Relaxed structures from a DFT study of B on Si's site at the C core of the basal 30° Shockley partial in SiC (P63mc)

They can include metastable forms and reference structures, such as a clean host or a free molecule. Learned potentials proposed many of the starting structures, and made any amorphous part.

The defect in the dipole's cell (BC448Si447, charge -1), relaxed in r2SCAN:
896
Lattice="19.1785 -20.1684 -0.681 18.2296 20.1684 0.7312 0 0 12.3107" pbc="T T T"
Si 20.813 -2.198 0.136
C 15.377 -0.327 0.081
C 17.271 -17.957 0.192
Si 20.839 -17.333 0.195
C 20.889 -15.442 0.249
C 20.896 -5.352 0.244
Si 19.102 -4.726 0.231
C 19.049 -2.832 0.161
C 24.431 -2.8 0.188
Si 15.48 -2.211 0.192
Si 26.207 -2.137 0.199
C 15.553 -15.434 0.286
Si 19.116 -14.809 0.26
C 19.142 -12.913 0.292
C 24.503 -12.927 0.315
Si 15.586 -12.286 0.326
Si 20.927 -12.29 0.292
C 15.593 -10.402 0.326
C 20.933 -10.398 0.304
Si 17.369 -9.769 0.303
Si 22.715 -9.763 0.325
C 17.361 -7.877 0.286
C 22.706 -7.861 0.319
Si 15.58 -7.254 0.3
Si 20.918 -7.243 0.286
C 15.558 -5.37 0.273
Si 13.776 -4.74 0.307
Si 24.472 -4.696 0.28
C 13.732 -2.848 0.267
Si 10.254 -2.302 0.323
C 13.806 -12.903 0.365
C 10.258 -10.389 0.428
C 26.289 -10.404 0.386
Si 12.037 -9.77 0.377
C 12.034 -7.89 0.357
Si 10.255 -7.278 0.416
Si 26.285 -7.213 0.394
C 10.251 -5.409 0.418
C 26.28 -5.3 0.36
Si 28.072 -9.771 0.453
C 28.067 -7.857 0.479
Si 8.483 -4.777 0.493
Si 29.895 -4.7 0.545
C 8.49 -2.902 0.532
C 31.674 -5.351 0.598
C 29.94 -2.802 0.605
Si 5.005 -2.22 0.646
Si 8.681 0.249 0.582
C 3.223 -2.844 0.664
Si 31.754 -2.192 0.69
C 5.083 -0.327 0.742
C 31.881 -0.297 0.837
Si 3.334 0.312 0.774
Si 35.423 0.321 0.837
Si 30.143 0.344 0.911
C 3.428 2.202 0.873
Si 7.058 2.785 0.938
C 8.85 2.117 0.99
C 30.203 2.243 1.026
Si 33.741 2.846 0.962
C 7.092 4.685 0.997
Si 5.307 5.336 0.965
Si 7.114 7.858 1.042
Si 28.48 2.972 1.143
Si 10.7 5.292 1.124
Si 32.019 5.376 1.07
C 10.691 7.21 1.127
C 28.491 4.828 1.164
Si 26.71 5.421 1.242
C 26.709 7.298 1.233
Si 12.474 7.847 1.208
Si 28.489 7.907 1.173
C 12.466 9.751 1.218
Si 24.928 10.402 1.228
C 24.93 12.283 1.222
Si 12.473 12.921 1.249
C 24.998 2.253 1.317
C 12.498 4.683 1.264
C 23.183 4.753 1.324
Si 16.074 5.346 1.331
Si 21.403 5.372 1.345
C 16.053 7.245 1.287
C 21.385 7.265 1.312
Si 17.827 7.874 1.307
Si 23.154 7.898 1.286
C 17.819 9.765 1.294
C 23.151 9.777 1.266
Si 14.249 10.387 1.263
Si 19.597 10.399 1.293
C 14.254 12.29 1.283
C 19.604 12.292 1.3
Si 17.829 12.914 1.309
Si 23.161 12.911 1.269
C 17.854 14.804 1.339
C 23.176 14.793 1.299
Si 16.082 15.437 1.339
Si 21.413 15.432 1.336
Si 25.071 0.353 1.439
C 14.34 2.191 1.428
C 19.705 2.216 1.431
Si 12.521 2.781 1.356
Si 17.913 2.835 1.43
Si 23.222 2.865 1.374
C 17.865 4.726 1.362
C 16.133 17.333 1.4
Si 17.925 17.964 1.416
C 23.341 -0.297 1.529
Si 19.799 0.321 1.537
C 18.004 19.859 1.494
C 18.051 -0.32 1.576
Si 14.441 0.299 1.6
C 19.933 -17.959 1.72
Si 18.169 -17.329 1.739
C 16.388 -2.842 1.733
C 21.728 -2.822 1.698
Si 18.143 -2.207 1.688
Si 23.498 -2.181 1.691
C 12.658 -0.345 1.688
C 18.217 -15.439 1.794
Si 16.448 -14.804 1.824
Si 21.796 -14.816 1.798
C 21.82 -12.916 1.829
Si 18.253 -12.288 1.835
C 18.26 -10.4 1.841
Si 20.039 -9.766 1.84
C 14.694 -7.878 1.848
C 20.03 -7.871 1.826
Si 18.246 -7.249 1.818
C 18.223 -5.362 1.782
C 23.581 -5.334 1.821
Si 16.436 -4.733 1.794
Si 21.78 -4.717 1.778
C 27.207 -2.721 1.818
Si 12.824 -2.222 1.804
C 16.472 -12.912 1.855
Si 12.925 -12.272 1.915
Si 23.609 -12.295 1.852
C 12.928 -10.396 1.907
C 23.61 -10.396 1.87
Si 14.703 -9.767 1.868
Si 25.395 -9.761 1.916
C 25.388 -7.848 1.922
Si 12.913 -7.258 1.883
Si 23.597 -7.23 1.863
C 12.894 -5.373 1.866
Si 11.113 -4.748 1.94
Si 27.191 -4.655 1.905
C 11.065 -2.827 1.945
Si 9.366 -9.771 1.975
C 9.364 -7.896 1.961
Si 7.592 -7.272 2.021
Si 28.966 -7.226 2.036
C 7.6 -5.399 2.042
C 28.976 -5.319 2.052
Si 5.842 -4.747 2.103
Si 7.671 -2.255 2.112
Si 29.052 -2.16 2.145
Si 32.582 -4.724 2.161
C 5.878 -2.855 2.161
C 32.633 -2.826 2.228
Si 2.352 -2.208 2.214
C 7.83 -0.365 2.19
Si 34.433 -2.202 2.266
C 2.423 -0.313 2.29
Si 0.671 0.319 2.315
Si 6.033 0.287 2.273
Si 27.635 0.55 2.349
C 34.522 -0.306 2.365
Si 32.764 0.329 2.402
C 6.128 2.175 2.444
Si 4.349 2.818 2.429
C 29.274 -0.293 2.456
C 32.846 2.219 2.496
C 4.396 4.713 2.488
Si 9.784 2.723 2.622
Si 31.093 2.862 2.567
C 9.792 4.645 2.629
C 31.126 4.751 2.615
Si 8.004 5.306 2.561
C 8.009 7.221 2.587
C 27.62 2.369 2.706
Si 29.371 5.42 2.695
C 29.378 7.297 2.704
Si 9.795 7.846 2.655
C 9.788 9.754 2.682
Si 11.571 10.389 2.748
Si 25.851 2.918 2.827
C 25.828 4.792 2.8
Si 13.394 5.324 2.804
Si 24.054 5.398 2.847
C 13.376 7.229 2.764
C 24.044 7.283 2.822
Si 15.154 7.862 2.814
Si 20.493 7.884 2.848
Si 25.818 7.905 2.778
C 15.145 9.758 2.809
C 20.487 9.771 2.831
C 25.816 9.779 2.759
Si 16.926 10.393 2.83
Si 22.263 10.404 2.81
C 11.57 12.299 2.774
C 16.933 12.291 2.843
C 22.269 12.291 2.811
Si 15.153 12.913 2.832
Si 20.497 12.915 2.839
C 11.607 2.137 2.905
C 22.356 2.23 2.933
C 15.191 4.713 2.872
C 20.527 4.736 2.896
Si 18.743 5.359 2.893
C 18.722 7.255 2.853
C 15.179 14.807 2.863
C 20.518 14.802 2.869
Si 18.751 15.436 2.887
C 18.797 17.33 2.945
C 26.054 -0.247 2.992
Si 22.441 0.335 3.049
C 17.036 2.207 2.98
Si 15.234 2.821 2.955
Si 20.574 2.847 2.956
C 15.397 -0.331 3.137
C 20.695 -0.311 3.096
Si 17.141 0.311 3.093
C 19.046 -2.832 3.242
Si 20.81 -2.198 3.216
C 17.271 -17.957 3.269
Si 20.84 -17.333 3.271
C 20.889 -15.442 3.327
Si 19.116 -14.809 3.338
C 15.561 -5.372 3.348
C 20.894 -5.352 3.323
Si 19.1 -4.726 3.31
C 13.738 -2.861 3.334
C 24.448 -2.787 3.264
Si 15.485 -2.217 3.261
Si 26.235 -2.118 3.282
Si 11.792 0.256 3.304
C 15.554 -15.434 3.363
C 13.807 -12.903 3.442
C 19.142 -12.913 3.369
C 24.501 -12.924 3.393
Si 15.586 -12.286 3.402
Si 20.927 -12.29 3.37
C 15.593 -10.402 3.401
C 20.932 -10.398 3.381
Si 17.369 -9.769 3.38
Si 22.715 -9.764 3.403
C 12.035 -7.889 3.434
C 17.361 -7.877 3.362
C 22.705 -7.862 3.397
Si 15.581 -7.255 3.377
Si 20.917 -7.243 3.364
C 26.283 -5.3 3.436
Si 13.779 -4.749 3.385
Si 24.478 -4.69 3.357
C 10.258 -10.388 3.506
C 26.289 -10.404 3.464
Si 12.038 -9.77 3.452
Si 28.072 -9.771 3.531
Si 10.254 -7.282 3.485
Si 26.286 -7.213 3.471
C 10.248 -5.414 3.49
C 28.067 -7.857 3.556
Si 8.478 -4.787 3.583
Si 29.894 -4.701 3.627
C 8.474 -2.916 3.643
Si 10.23 -2.312 3.595
C 31.673 -5.351 3.676
C 3.222 -2.844 3.736
C 29.936 -2.804 3.695
Si 5.003 -2.22 3.717
Si 31.749 -2.188 3.775
C 5.084 -0.326 3.788
Si 3.333 0.312 3.832
Si 8.597 0.262 3.839
C 31.861 -0.293 3.933
Si 35.425 0.321 3.915
C 3.429 2.202 3.948
Si 30.103 0.352 4.006
Si 7.041 2.8 4.024
Si 33.741 2.846 4.039
Si 5.303 5.341 4.044
C 8.813 2.138 4.087
C 30.206 2.24 4.11
C 7.084 4.694 4.077
Si 32.02 5.376 4.147
Si 7.114 7.857 4.12
C 10.218 -0.507 4.165
Si 28.475 2.928 4.23
C 28.487 4.803 4.246
Si 10.701 5.291 4.202
C 10.691 7.21 4.203
C 12.503 4.685 4.336
Si 26.713 5.416 4.32
C 26.71 7.296 4.31
Si 12.474 7.846 4.288
Si 28.488 7.909 4.251
C 12.466 9.751 4.296
C 23.151 9.777 4.344
Si 14.249 10.387 4.341
Si 24.928 10.402 4.305
C 24.931 12.283 4.299
Si 12.473 12.92 4.327
Si 23.161 12.911 4.345
C 24.998 2.262 4.391
Si 12.532 2.789 4.44
Si 23.223 2.866 4.449
C 17.864 4.725 4.44
C 23.182 4.754 4.401
Si 16.073 5.344 4.411
Si 21.404 5.373 4.422
C 16.052 7.244 4.365
C 21.385 7.265 4.389
Si 17.827 7.874 4.385
Si 23.154 7.898 4.363
C 17.819 9.765 4.372
Si 19.597 10.398 4.371
C 14.254 12.29 4.361
C 19.605 12.292 4.378
Si 17.829 12.914 4.387
C 17.854 14.804 4.417
C 23.176 14.793 4.372
Si 16.083 15.437 4.417
Si 21.413 15.432 4.411
Si 25.111 0.37 4.499
C 14.356 2.191 4.502
C 19.703 2.216 4.51
Si 17.911 2.833 4.511
C 16.134 17.333 4.477
Si 17.925 17.963 4.494
C 23.362 -0.288 4.589
Si 19.79 0.32 4.618
C 18.005 19.859 4.573
C 18.035 -0.318 4.661
Si 14.528 0.296 4.676
C 19.935 -17.96 4.797
Si 18.17 -17.33 4.817
C 16.378 -2.839 4.815
C 21.732 -2.819 4.772
Si 18.136 -2.206 4.768
Si 23.503 -2.174 4.764
C 12.839 -0.362 4.775
C 18.217 -15.44 4.872
Si 16.448 -14.804 4.902
Si 21.793 -14.812 4.877
C 16.471 -12.911 4.933
C 21.818 -12.914 4.908
Si 18.253 -12.288 4.913
Si 23.609 -12.295 4.931
C 18.259 -10.4 4.919
C 23.611 -10.397 4.949
Si 14.707 -9.773 4.946
Si 20.038 -9.767 4.918
C 14.706 -7.891 4.926
C 20.029 -7.871 4.904
Si 18.244 -7.249 4.896
Si 23.598 -7.23 4.939
C 12.928 -5.414 4.947
C 18.22 -5.362 4.861
C 23.582 -5.335 4.896
Si 16.431 -4.731 4.874
Si 21.782 -4.715 4.854
C 27.198 -2.731 4.899
Si 12.871 -2.252 4.889
Si 12.925 -12.272 4.992
C 12.929 -10.395 4.985
Si 25.395 -9.762 4.994
C 9.366 -7.89 5.04
C 25.389 -7.848 4.999
Si 12.93 -7.279 4.962
Si 11.154 -4.833 5.017
Si 27.188 -4.659 4.984
C 11.165 -3.007 5.017
Si 9.367 -9.768 5.053
Si 7.59 -7.275 5.101
Si 28.966 -7.228 5.114
C 7.591 -5.404 5.124
C 28.974 -5.323 5.131
Si 5.831 -4.754 5.182
Si 32.584 -4.725 5.237
C 5.844 -2.869 5.241
Si 7.605 -2.249 5.197
Si 29.022 -2.148 5.224
C 32.638 -2.828 5.304
Si 2.358 -2.208 5.292
Si 34.435 -2.202 5.343
C 7.614 -0.358 5.292
C 2.44 -0.313 5.368
C 34.529 -0.306 5.44
Si 0.678 0.317 5.393
Si 5.932 0.303 5.367
C 29.162 -0.263 5.516
Si 32.775 0.331 5.471
C 6.103 2.188 5.526
Si 4.338 2.83 5.51
C 32.85 2.221 5.573
Si 31.098 2.864 5.641
C 4.39 4.72 5.567
Si 8.007 5.305 5.639
Si 9.806 2.732 5.696
C 9.798 4.649 5.706
C 31.128 4.752 5.692
C 8.009 7.22 5.665
Si 9.796 7.843 5.734
C 27.591 2.373 5.78
Si 29.373 5.422 5.764
C 13.374 7.223 5.844
C 29.378 7.298 5.778
C 9.788 9.753 5.76
C 25.817 9.78 5.836
Si 11.571 10.388 5.826
C 10.242 -0.517 5.899
Si 25.837 2.929 5.901
C 25.822 4.798 5.879
Si 13.39 5.313 5.891
Si 24.051 5.401 5.924
C 18.722 7.255 5.93
C 24.043 7.285 5.9
Si 15.152 7.86 5.892
Si 20.494 7.884 5.926
Si 25.818 7.906 5.855
C 15.144 9.756 5.886
C 20.487 9.771 5.908
Si 16.925 10.392 5.908
Si 22.264 10.404 5.888
C 11.57 12.298 5.851
C 16.933 12.29 5.921
C 22.27 12.293 5.888
Si 15.154 12.913 5.909
Si 20.498 12.916 5.917
C 15.18 14.806 5.94
C 20.52 14.803 5.947
C 25.947 -0.285 6.048
C 11.635 2.151 5.968
C 22.36 2.23 6.01
Si 15.229 2.817 6.042
Si 20.576 2.847 6.033
C 15.19 4.71 5.953
C 20.529 4.736 5.973
Si 18.745 5.359 5.971
Si 18.752 15.436 5.965
C 18.8 17.331 6.023
Si 22.454 0.336 6.116
Si 27.59 0.554 6.143
C 17.034 2.207 6.062
C 20.706 -0.311 6.168
Si 17.131 0.311 6.196
C 17.271 -17.957 6.347
C 19.05 -2.832 6.317
C 24.431 -2.8 6.343
Si 20.814 -2.198 6.291
C 15.382 -0.326 6.258
Si 11.862 0.259 6.261
Si 20.839 -17.333 6.351
C 15.553 -15.434 6.441
C 20.889 -15.442 6.405
Si 19.116 -14.809 6.416
C 19.142 -12.913 6.447
Si 20.927 -12.29 6.448
C 17.361 -7.877 6.442
Si 20.918 -7.243 6.441
C 15.559 -5.371 6.43
C 20.896 -5.352 6.4
Si 19.102 -4.726 6.387
Si 24.472 -4.696 6.436
C 13.733 -2.85 6.443
Si 15.48 -2.211 6.356
Si 26.207 -2.137 6.354
C 13.806 -12.903 6.52
C 24.503 -12.928 6.471
Si 15.586 -12.286 6.481
C 15.593 -10.402 6.481
C 20.933 -10.398 6.459
C 26.289 -10.406 6.542
Si 12.038 -9.771 6.532
Si 17.369 -9.769 6.459
Si 22.715 -9.763 6.481
C 12.034 -7.891 6.512
C 22.706 -7.861 6.475
Si 15.58 -7.254 6.456
Si 26.285 -7.213 6.549
C 26.28 -5.3 6.516
Si 13.776 -4.741 6.473
Si 10.252 -2.316 6.493
C 10.258 -10.39 6.583
Si 28.072 -9.772 6.609
C 28.067 -7.857 6.634
Si 10.254 -7.281 6.572
C 10.25 -5.414 6.575
Si 8.482 -4.781 6.65
Si 29.896 -4.7 6.7
C 8.486 -2.907 6.688
Si 8.671 0.244 6.747
C 31.674 -5.351 6.753
C 3.221 -2.844 6.82
C 29.94 -2.802 6.76
Si 5.003 -2.22 6.804
Si 31.754 -2.192 6.846
C 5.075 -0.327 6.903
Si 3.33 0.312 6.932
C 31.881 -0.297 6.992
Si 35.423 0.321 6.993
C 3.427 2.203 7.029
Si 30.143 0.344 7.066
C 8.85 2.107 7.149
Si 7.061 2.781 7.097
Si 33.741 2.846 7.117
Si 5.309 5.335 7.122
C 30.203 2.243 7.181
C 7.093 4.682 7.153
Si 32.019 5.376 7.226
Si 7.116 7.855 7.199
Si 28.48 2.972 7.299
C 28.491 4.828 7.32
Si 10.703 5.283 7.285
C 10.691 7.206 7.282
Si 28.489 7.907 7.329
C 12.497 4.668 7.424
Si 26.71 5.421 7.397
C 16.054 7.245 7.442
C 26.709 7.298 7.388
Si 12.473 7.846 7.366
Si 23.154 7.898 7.441
C 12.465 9.751 7.374
C 17.819 9.765 7.449
C 23.151 9.777 7.422
Si 14.249 10.386 7.419
Si 19.597 10.399 7.449
Si 24.928 10.402 7.384
C 14.254 12.289 7.438
C 24.93 12.282 7.379
Si 12.473 12.92 7.405
Si 23.161 12.911 7.425
C 24.998 2.253 7.473
Si 12.512 2.749 7.549
Si 23.222 2.865 7.529
C 17.866 4.726 7.517
C 23.183 4.753 7.48
Si 16.075 5.346 7.488
Si 21.403 5.372 7.5
C 21.385 7.265 7.467
Si 17.827 7.874 7.462
C 19.605 12.292 7.455
Si 17.829 12.914 7.464
C 17.854 14.804 7.495
C 23.176 14.792 7.455
Si 16.082 15.437 7.494
Si 21.413 15.432 7.492
Si 25.072 0.353 7.594
C 14.341 2.188 7.586
C 19.706 2.216 7.586
Si 17.914 2.835 7.587
C 16.133 17.333 7.555
Si 17.925 17.964 7.572
C 18.004 19.859 7.65
C 18.057 -0.32 7.734
C 23.341 -0.297 7.684
Si 19.802 0.321 7.693
Si 18.144 -2.207 7.844
Si 23.499 -2.181 7.847
Si 14.408 0.293 7.784
C 19.932 -17.959 7.875
Si 18.169 -17.329 7.895
C 18.217 -15.439 7.949
C 18.224 -5.363 7.938
Si 21.78 -4.717 7.933
C 16.391 -2.844 7.891
C 21.729 -2.822 7.853
Si 16.448 -14.804 7.98
Si 21.796 -14.816 7.953
C 16.472 -12.912 8.011
C 21.82 -12.916 7.985
Si 18.253 -12.288 7.991
Si 23.609 -12.296 8.007
C 18.26 -10.401 7.996
C 23.611 -10.397 8.026
Si 14.703 -9.768 8.023
Si 20.039 -9.767 7.995
C 14.695 -7.879 8.004
C 20.03 -7.871 7.982
Si 12.914 -7.26 8.04
Si 18.246 -7.25 7.974
Si 23.597 -7.231 8.018
C 12.894 -5.379 8.024
C 23.581 -5.334 7.977
Si 16.437 -4.733 7.95
C 27.207 -2.721 7.973
Si 12.811 -2.19 7.983
C 12.612 -0.318 7.95
Si 12.925 -12.273 8.07
C 12.928 -10.397 8.063
Si 9.365 -9.771 8.131
Si 25.395 -9.762 8.071
C 9.363 -7.897 8.117
C 25.388 -7.849 8.077
Si 11.116 -4.75 8.097
Si 27.191 -4.655 8.061
C 11.067 -2.84 8.099
Si 7.592 -7.271 8.178
Si 28.966 -7.226 8.191
C 7.601 -5.397 8.201
C 28.976 -5.319 8.208
Si 5.843 -4.747 8.26
Si 32.582 -4.724 8.316
C 5.879 -2.855 8.317
Si 7.673 -2.253 8.272
Si 29.052 -2.16 8.3
C 7.829 -0.365 8.348
C 32.633 -2.825 8.384
Si 2.351 -2.208 8.37
Si 34.433 -2.202 8.422
C 2.421 -0.313 8.448
Si 6.037 0.286 8.432
C 34.522 -0.306 8.521
Si 0.67 0.319 8.471
Si 27.635 0.55 8.504
C 29.274 -0.293 8.611
Si 32.764 0.329 8.558
C 6.128 2.174 8.601
Si 4.351 2.818 8.585
C 4.397 4.712 8.644
C 32.846 2.219 8.651
Si 31.093 2.862 8.722
Si 8.013 5.296 8.717
C 8.012 7.215 8.742
Si 9.825 2.684 8.79
C 9.801 4.628 8.785
C 31.126 4.751 8.771
Si 9.796 7.842 8.811
C 9.788 9.752 8.837
C 27.62 2.369 8.862
Si 29.371 5.42 8.851
C 13.376 7.226 8.919
C 29.378 7.296 8.86
Si 25.818 7.905 8.934
C 25.816 9.778 8.915
Si 11.57 10.388 8.903
C 11.57 12.299 8.929
Si 25.852 2.918 8.982
C 15.193 4.712 9.027
C 25.828 4.792 8.955
Si 13.391 5.316 8.962
Si 18.744 5.359 9.049
Si 24.054 5.397 9.002
C 18.722 7.255 9.008
C 24.044 7.282 8.978
Si 15.153 7.861 8.969
Si 20.493 7.884 9.003
C 15.145 9.757 8.964
C 20.487 9.771 8.986
Si 16.925 10.392 8.986
Si 22.263 10.404 8.966
C 16.933 12.29 8.998
C 22.269 12.291 8.966
Si 15.153 12.913 8.987
Si 20.497 12.915 8.995
C 15.179 14.807 9.018
C 20.518 14.802 9.025
Si 18.751 15.436 9.043
C 26.054 -0.247 9.147
C 11.619 2.034 9.079
C 17.038 2.207 9.135
C 22.356 2.23 9.088
Si 15.233 2.819 9.111
Si 20.575 2.847 9.111
C 20.528 4.736 9.052
C 18.797 17.33 9.1
Si 17.141 0.311 9.247
Si 22.443 0.335 9.204
C 15.404 -0.334 9.291
C 20.698 -0.311 9.251
C 17.271 -17.957 9.424
Si 20.84 -17.334 9.426
C 19.048 -2.833 9.397
C 24.448 -2.787 9.419
Si 15.483 -2.216 9.416
Si 20.811 -2.198 9.371
Si 26.235 -2.118 9.437
C 15.554 -15.434 9.518
C 20.89 -15.442 9.482
Si 19.116 -14.809 9.493
C 19.142 -12.913 9.525
C 24.501 -12.925 9.548
Si 20.927 -12.29 9.525
C 20.932 -10.398 9.537
Si 17.369 -9.769 9.536
C 17.362 -7.878 9.518
Si 15.581 -7.255 9.533
Si 20.917 -7.243 9.519
C 15.561 -5.373 9.503
C 20.895 -5.353 9.479
Si 13.778 -4.746 9.54
Si 19.102 -4.726 9.466
Si 24.478 -4.69 9.513
C 13.739 -2.862 9.489
B 11.81 0.23 9.488
C 13.807 -12.903 9.598
Si 15.586 -12.286 9.557
C 15.593 -10.402 9.556
C 26.289 -10.405 9.619
Si 12.037 -9.771 9.608
Si 22.715 -9.764 9.558
C 12.034 -7.891 9.59
C 22.705 -7.862 9.553
Si 10.254 -7.281 9.641
Si 26.286 -7.213 9.626
C 10.251 -5.414 9.645
C 26.283 -5.3 9.592
C 10.257 -10.388 9.661
Si 28.073 -9.771 9.685
C 28.067 -7.857 9.711
Si 8.486 -4.777 9.738
Si 10.254 -2.275 9.735
C 31.673 -5.351 9.831
Si 29.894 -4.701 9.783
C 8.489 -2.904 9.798
C 3.223 -2.844 9.891
C 29.936 -2.804 9.85
Si 5.006 -2.22 9.873
Si 31.749 -2.188 9.93
C 5.086 -0.326 9.945
Si 3.335 0.312 9.988
Si 8.651 0.262 9.985
C 31.861 -0.293 10.089
Si 35.425 0.321 10.071
C 3.43 2.202 10.103
C 10.314 -0.46 10.205
Si 30.103 0.352 10.161
C 8.818 2.139 10.247
Si 7.049 2.797 10.178
Si 33.741 2.846 10.194
C 7.086 4.692 10.232
Si 5.306 5.34 10.199
C 30.206 2.24 10.265
Si 32.02 5.376 10.303
Si 7.115 7.855 10.274
Si 28.475 2.928 10.385
C 28.487 4.803 10.401
Si 10.707 5.283 10.353
C 10.692 7.206 10.358
Si 12.474 7.845 10.441
Si 28.488 7.909 10.407
C 24.998 2.262 10.547
C 12.503 4.669 10.487
Si 26.713 5.416 10.475
C 16.053 7.244 10.52
C 21.385 7.265 10.544
C 26.71 7.295 10.466
Si 17.827 7.874 10.54
Si 23.154 7.898 10.518
C 12.466 9.751 10.451
C 17.819 9.765 10.527
C 23.151 9.777 10.499
Si 14.249 10.386 10.496
Si 19.597 10.398 10.527
Si 24.928 10.403 10.46
C 14.254 12.289 10.516
C 19.604 12.292 10.533
C 24.931 12.283 10.455
Si 12.473 12.92 10.482
Si 17.829 12.914 10.542
Si 23.161 12.912 10.5
C 23.176 14.794 10.528
Si 12.522 2.746 10.561
Si 23.223 2.866 10.604
C 17.865 4.725 10.595
C 23.182 4.754 10.557
Si 16.073 5.344 10.565
Si 21.404 5.373 10.578
C 17.854 14.804 10.573
Si 16.083 15.437 10.572
Si 21.414 15.433 10.567
C 16.134 17.333 10.633
Si 17.925 17.963 10.65
C 23.362 -0.288 10.745
Si 25.111 0.37 10.655
C 14.36 2.192 10.654
C 19.703 2.216 10.666
Si 17.911 2.833 10.664
C 18.005 19.859 10.729
C 12.796 -0.325 10.822
C 18.038 -0.319 10.814
Si 14.499 0.299 10.8
Si 19.791 0.32 10.773
C 21.733 -2.819 10.928
Si 18.137 -2.206 10.922
Si 23.504 -2.173 10.919
C 19.935 -17.96 10.953
Si 18.17 -17.33 10.972
C 18.217 -15.44 11.027
Si 21.793 -14.812 11.031
C 18.221 -5.362 11.016
Si 16.432 -4.732 11.028
Si 21.782 -4.715 11.009
C 16.38 -2.84 10.969
Si 12.862 -2.216 11.019
Si 16.448 -14.805 11.058
C 16.471 -12.911 11.089
C 21.819 -12.914 11.063
Si 12.925 -12.272 11.147
Si 18.253 -12.288 11.069
Si 23.609 -12.295 11.085
C 12.929 -10.395 11.14
C 18.259 -10.4 11.074
C 23.611 -10.397 11.104
Si 14.707 -9.773 11.101
Si 20.039 -9.767 11.073
Si 25.395 -9.762 11.148
C 14.705 -7.891 11.081
C 20.029 -7.871 11.06
Si 12.93 -7.279 11.117
Si 18.244 -7.249 11.051
Si 23.598 -7.23 11.094
C 12.927 -5.415 11.099
C 23.582 -5.335 11.051
Si 27.188 -4.659 11.139
C 27.198 -2.731 11.054
Si 9.367 -9.767 11.209
C 9.366 -7.889 11.195
C 25.389 -7.848 11.154
Si 11.155 -4.823 11.168
C 11.168 -2.998 11.165
Si 7.591 -7.272 11.255
Si 28.966 -7.228 11.269
C 7.594 -5.4 11.277
C 28.974 -5.323 11.286
Si 5.834 -4.751 11.337
Si 7.615 -2.244 11.346
Si 32.584 -4.725 11.393
C 5.85 -2.867 11.395
Si 2.358 -2.208 11.447
Si 29.022 -2.148 11.379
C 7.636 -0.355 11.434
C 32.638 -2.828 11.459
Si 34.435 -2.202 11.498
C 2.441 -0.313 11.523
Si 0.679 0.317 11.548
Si 5.947 0.302 11.515
C 34.528 -0.306 11.596
Si 32.775 0.331 11.627
C 29.162 -0.263 11.672
C 6.106 2.188 11.679
C 32.85 2.221 11.729
Si 4.341 2.829 11.664
C 4.391 4.72 11.721
Si 9.809 2.735 11.842
Si 31.097 2.864 11.796
C 31.128 4.752 11.847
Si 8.008 5.306 11.793
C 8.009 7.221 11.82
C 27.591 2.373 11.935
C 9.799 4.652 11.861
Si 29.373 5.422 11.92
C 29.378 7.298 11.934
Si 9.796 7.843 11.887
C 9.788 9.753 11.914
C 25.822 4.798 12.034
Si 13.389 5.312 12.033
C 13.374 7.223 11.997
Si 15.152 7.86 12.046
Si 25.819 7.906 12.01
C 15.144 9.756 12.041
C 25.817 9.78 11.992
Si 11.571 10.388 11.98
Si 22.264 10.404 12.043
C 11.57 12.298 12.007
C 22.27 12.293 12.044
C 10.249 -0.505 12.053
C 11.638 2.16 12.121
Si 25.837 2.929 12.057
C 15.19 4.711 12.107
C 20.529 4.736 12.129
Si 18.744 5.359 12.126
Si 24.051 5.401 12.08
C 18.722 7.255 12.085
C 24.043 7.285 12.055
Si 20.494 7.884 12.081
C 20.487 9.771 12.064
Si 16.925 10.392 12.063
C 16.932 12.29 12.076
Si 15.154 12.913 12.064
Si 20.498 12.916 12.072
C 15.18 14.806 12.095
C 20.52 14.803 12.102
Si 18.752 15.436 12.121
C 25.947 -0.285 12.204
C 17.034 2.207 12.216
C 22.36 2.23 12.165
Si 15.229 2.818 12.186
Si 20.576 2.847 12.188
C 18.8 17.331 12.178
C 20.705 -0.31 12.324
Si 11.869 0.274 12.313
Si 17.129 0.312 12.34
Si 22.454 0.336 12.272
Si 27.59 0.554 12.298
